Relaxed crystal structures

Li2NiW2O8 (P-1), relaxed in PBE:
{"group": "P-1", "cell": {"a": 4.947, "b": 5.636, "c": 5.886, "alpha": 108.7, "beta": 91.74, "gamma": 115.56}, "sites": [["Li", "2i", 0.4671, 0.9299, 0.2515], ["Ni", "1a", 0, 0, 0], ["W", "2i", 0.2383, 0.4656, 0.667], ["O", "2i", 0.0068, 0.752, 0.1865], ["O", "2i", 0.048, 0.7204, 0.6678], ["O", "2i", 0.4554, 0.2743, 0.5438], ["O", "2i", 0.4622, 0.2388, 0.0796]]}

WO3 (P6mm), relaxed in PBE:
{"group": "P6mm", "cell": {"a": 7.372, "c": 3.977}, "sites": [["W", "3c", 0.5, 0, 0.06], ["O", "3c", 0.5, 0, 0.5021], ["O", "6e", 0.2141, 0.7859, -0.0003]]}

NiWO4 (P42/m), relaxed in PBE:
{"group": "P4_2/m", "cell": {"a": 5.477, "c": 9.268}, "sites": [["Ni", "2c", 0, 0.5, 0], ["W", "2e", 0, 0, 0.25], ["O", "8k", 0.0272, 0.2653, 0.1394]]}

Li2W2O7 (C2/m), relaxed in PBE:
{"group": "C2/m", "cell": {"a": 9.196, "b": 7.845, "c": 8.341, "beta": 120.4}, "sites": [["Li", "4g", 0, 0.1753, 0], ["W", "4i", 0.4045, 0, 0.2384], ["O", "4i", 0.1809, 0, 0.1246], ["O", "8j", 0.4696, 0.1817, 0.1694], ["O", "2d", 0.5, 0, 0.5]]}

Li2W3O10 (C2), relaxed in PBE:
{"group": "C2", "cell": {"a": 15.057, "b": 10.473, "c": 5.965, "beta": 87.36}, "sites": [["W", "2a", 0, 0, 0], ["W", "4c", 0.188, 0.1124, 0.2677], ["Li", "4c", 0.2205, 0.9327, 0.7813], ["O", "4c", 0.0634, 0.0987, 0.1994], ["O", "4c", 0.0754, 0.9032, 0.8528], ["O", "4c", 0.2228, 0.2723, 0.2611], ["O", "4c", 0.2053, 0.0462, 0.5328], ["O", "4c", 0.247, 0.0248, 0.0597]]}

Li2W2O7 (Imm2), relaxed in PBE:
{"group": "Imm2", "cell": {"a": 6.073, "b": 13.794, "c": 9.279}, "sites": [["W", "4d", 0, 0.1365, 0], ["Li", "4d", 0, 0.2804, 0.6745], ["O", "2a", 0, 0, -0.0253], ["O", "8e", 0.2356, 0.1722, 0.0966], ["O", "4d", 0, 0.1945, 0.8312]]}
